Relaxed structures: Fm-3m RbBr(100) on P4/mmm K2PtCl4(001)

2 cells of RbBr(100) on 1 of K2PtCl4(001), with [010] along [100]; the film is strained by +1.7% and +1.7% in the plane and −0.1% along its normal. The learned potential PET-MAD placed the film on the substrate, for up to three pairs of terminations. DFT then relaxed up to 6 Å on each side of the interface, with the rest of the substrate held and the rest of the film rigid, and the same atoms of each slab alone.

The interface (12 Br, 20 Cl, 10 K, 5 Pt and 12 Rb atoms), relaxed in r2SCAN+rVV10:
59
Lattice="6.9727 0 0 0 6.9727 0 0 0 53.76" pbc="T T F"
K 0.008 3.487 7.459
Cl 1.641 1.631 9.198
Cl 5.329 1.626 9.177
Cl 1.64 5.339 9.202
Cl 5.329 5.336 9.187
Pt 6.971 6.97 9.22
K 3.49 0 11.169
K 6.97 3.489 11.265
Pt 0 0 13.249
Cl 1.636 1.636 13.249
Cl 5.336 1.636 13.249
Cl 1.636 5.336 13.249
Cl 5.336 5.336 13.249
K 3.486 0 15.274
K 0 3.486 15.274
Pt 0 0 17.298
Cl 1.636 1.636 17.298
Cl 5.336 1.636 17.298
Cl 1.636 5.336 17.298
Cl 5.336 5.336 17.298
K 3.486 0 19.323
K 0 3.486 19.323
Pt 0 0 21.347
Cl 1.636 1.636 21.347
Cl 5.336 1.636 21.347
Cl 1.636 5.336 21.347
Cl 5.336 5.336 21.347
K 3.485 6.971 23.33
K 6.97 3.486 23.416
Cl 5.333 1.627 25.319
Cl 1.637 5.339 25.32
Cl 1.588 1.676 25.448
Pt 6.971 6.97 25.385
Cl 5.382 5.29 25.458
K 3.482 0 27.018
Rb 1.453 1.946 29.124
Rb 5.499 5.026 29.125
Br 5.024 1.617 29.305
Br 1.927 5.359 29.304
Rb 5.155 1.689 32.643
Br 1.664 1.783 32.562
Br 5.288 5.173 32.562
Rb 1.796 5.266 32.643
Rb 1.731 1.729 36.023
Br 5.218 1.729 36.023
Br 1.731 5.215 36.023
Rb 5.218 5.215 36.023
Br 1.731 1.729 39.449
Rb 5.218 1.729 39.449
Rb 1.731 5.215 39.449
Br 5.218 5.215 39.449
Rb 1.743 1.737 42.885
Br 5.212 1.728 42.878
Br 1.725 5.214 42.878
Rb 5.229 5.223 42.885
Br 1.731 1.727 46.295
Rb 5.218 1.728 46.294
Rb 1.732 5.215 46.294
Br 5.217 5.213 46.295

The strained slab of Fm-3m RbBr(100) alone (12 Br and 12 Rb atoms), relaxed in r2SCAN+rVV10:
24
Lattice="6.9727 0 0 0 6.9727 0 0 0 30.24" pbc="T T F"
Rb 1.75 1.732 6.558
Br 5.234 1.733 6.561
Br 1.751 5.221 6.557
Rb 5.232 5.214 6.568
Br 1.734 1.736 9.975
Rb 5.222 1.727 9.969
Rb 1.732 5.209 9.963
Br 5.222 5.219 9.977
Rb 1.73 1.725 13.411
Br 5.217 1.725 13.411
Br 1.73 5.211 13.411
Rb 5.217 5.211 13.411
Br 1.73 1.725 16.837
Rb 5.217 1.725 16.837
Rb 1.73 5.211 16.837
Br 5.217 5.211 16.837
Rb 1.742 1.733 20.273
Br 5.211 1.723 20.265
Br 1.725 5.21 20.265
Rb 5.228 5.219 20.273
Br 1.73 1.722 23.683
Rb 5.217 1.724 23.681
Rb 1.731 5.21 23.681
Br 5.216 5.209 23.683
